Relaxed surfaces of La2YO3 (P-3m1)

Miller indices refer to the conventional cell with roughly a = 3.5 Å, c = 8.8 Å. A slab's termination, or an adsorbate's site, needn't be the most stable one. Unless it was free, the lattice is the bulk crystal's, which may come from another functional.

A (20-21) slab (14 La, 21 O and 7 Y atoms), relaxed in r2SCAN with the first 18 atoms held:
42
Lattice="3.5122 0 0 1.7561 18.192 0 0 0 26.9443" pbc="T T F"
O 1.756 0.314 11.521
O 3.512 7.002 11.627
O 1.756 12.754 11.574
La 1.756 5.081 12.33
La 3.512 11.077 12.318
Y 1.756 17.175 12.324
O 1.756 9.155 13.021
O 3.512 3.404 13.074
O 3.512 15.844 13.127
La 1.756 1.727 13.818
Y 3.512 7.825 13.823
La 1.756 13.923 13.829
O 1.756 17.997 14.52
O 1.756 6.494 14.626
O 3.512 12.246 14.573
La 3.512 4.573 15.329
La 1.756 10.568 15.317
Y 3.512 16.666 15.323
La 1.756 2.51 7.874
O 3.512 0.706 8.6
La 3.512 5.392 9.095
La 1.756 11.42 9.409
Y 3.512 17.683 9.41
O 1.756 3.95 10.068
O 3.512 9.67 10.139
O 1.756 16.37 10.208
La 3.512 2.243 10.805
Y 1.756 8.325 10.817
La 3.512 14.407 10.88
O 3.512 8.636 15.999
O 1.756 2.914 16.23
O 1.756 15.319 16.257
Y 1.756 7.241 16.742
La 3.512 1.277 16.855
La 3.512 13.376 17.031
O 1.756 11.951 17.176
O 3.512 17.606 17.488
O 3.512 5.993 17.611
Y 1.756 16.214 18.282
La 1.756 4.183 18.375
O 3.512 2.769 18.699
O 3.512 15.011 18.738
